Relaxed structures: Pnma PbBr2(001) on R-3c Al2O3(0001)

1 cell of PbBr2(001) on 2 of Al2O3(0001), with [010] along [1-210]; the film is strained by +2.7% and +0.4% in the plane and −0.8% along its normal. The learned potential PET-MAD placed the film on the substrate, for up to three pairs of terminations. DFT then relaxed up to 6 Å on each side of the interface, with the rest of the substrate held and the rest of the film rigid, and the same atoms of each slab alone.

The interface (32 Al, 16 Br, 48 O and 8 Pb atoms), relaxed in r2SCAN+rVV10:
104
Lattice="4.7491 0 0 0 8.2256 0 0 0 50.4" pbc="T T F"
Al 0.001 2.742 7.622
Al 2.375 6.855 7.622
O 3.249 0.062 7.814
O 0.804 1.268 7.815
O 3.071 2.781 7.814
O 0.875 4.175 7.814
O 3.178 5.381 7.815
O 0.697 6.894 7.814
Al 2.375 1.37 8.697
Al 0 5.483 8.697
Al 0 0 8.96
Al 2.375 4.112 8.96
O 1.637 0.089 9.961
O 3.853 1.371 9.962
O 1.634 2.649 9.961
O 4.012 4.202 9.961
O 1.478 5.484 9.962
O 4.009 6.762 9.961
Al 0 2.741 10.836
Al 2.375 6.854 10.836
Al 2.374 1.371 11.293
Al 0 5.484 11.293
O 0.727 1.482 12.138
O 3.295 2.742 12.138
O 0.727 4.001 12.138
O 3.102 5.595 12.138
O 0.92 6.855 12.138
O 3.102 8.114 12.138
Al 0 0 12.976
Al 2.375 4.113 12.976
Al 0 2.742 13.459
Al 2.375 6.855 13.459
O 1.454 0 14.297
O 4.022 1.26 14.297
O 1.647 2.853 14.297
O 3.829 4.113 14.297
O 1.647 5.372 14.297
O 4.022 6.966 14.297
Al 2.375 1.371 15.135
Al 0 5.484 15.135
Al 0 0 15.618
Al 2.375 4.113 15.618
O 3.102 0.111 16.456
O 0.92 1.371 16.456
O 3.102 2.631 16.456
O 0.727 4.224 16.456
O 3.295 5.484 16.456
O 0.727 6.743 16.456
Al 0 2.742 17.294
Al 2.375 6.855 17.294
Al 2.375 1.371 17.776
Al 0 5.484 17.776
O 4.022 1.482 18.614
O 1.454 2.742 18.614
O 4.022 4.001 18.614
O 1.647 5.595 18.614
O 3.829 6.855 18.614
O 1.647 8.114 18.614
Al 0 0.007 19.437
Al 2.375 4.106 19.465
Al 0.001 2.743 19.937
Al 2.373 6.852 19.928
O 0.743 1.269 20.741
O 3.11 2.859 20.794
O 0.908 4.137 20.801
O 3.111 5.382 20.836
O 0.725 6.922 20.776
O 3.281 8.21 20.771
Al 0.014 5.474 21.734
Al 2.361 1.387 21.763
Al 4.741 8.223 22.001
Al 2.39 4.107 22.1
O 1.543 0.126 22.846
O 3.85 1.273 22.872
O 1.651 2.714 22.918
O 4.002 4.166 23.04
O 1.54 5.47 23.039
O 4.073 6.77 22.96
Al 2.396 6.98 23.326
Al 0.012 2.602 23.412
Pb 0.03 5.408 25.089
Br 2.406 7.335 25.679
Br 0.047 2.37 25.802
Br 2.406 4.526 27.77
Pb 2.415 1.454 28.087
Br 0.038 7.832 28.344
Br 0.033 3.116 30.151
Pb 2.397 5.192 30.808
Br 2.412 0.341 30.918
Br 0.023 6.231 32.38
Pb 0.035 1.376 32.497
Br 2.413 3.413 33.176
Br 2.391 7.532 34.862
Pb 0.019 5.502 35.558
Br 0.03 2.12 35.668
Br 2.391 4.453 37.132
Pb 2.404 1.077 37.241
Br 0.027 7.266 37.942
Br 0.02 3.049 39.603
Br 2.395 0.159 40.419
Pb 2.385 5.156 40.561
Pb 0.017 1.333 41.839
Br 0.017 6.086 42.111
Br 2.394 3.135 42.758

The strained slab of Pnma PbBr2(001) alone (16 Br and 8 Pb atoms), relaxed in r2SCAN+rVV10:
24
Lattice="4.7491 0 0 0 8.2256 0 0 0 30.72" pbc="T T F"
Br 2.414 7.114 6.636
Br 0.038 1.849 7.271
Pb 0.039 5.315 7.559
Pb 2.409 0.923 8.823
Br 2.412 4.129 8.969
Br 0.04 7.037 9.796
Br 0.035 3.153 11.503
Pb 2.4 5.171 12.134
Br 2.414 0.32 12.244
Br 0.026 6.211 13.707
Pb 0.038 1.355 13.823
Br 2.416 3.392 14.502
Br 2.393 7.511 16.188
Pb 0.021 5.481 16.884
Br 0.032 2.099 16.995
Br 2.393 4.433 18.459
Pb 2.406 1.056 18.567
Br 0.029 7.245 19.269
Br 0.022 3.029 20.93
Br 2.397 0.138 21.745
Pb 2.387 5.136 21.887
Pb 0.019 1.313 23.166
Br 0.019 6.065 23.437
Br 2.396 3.114 24.084
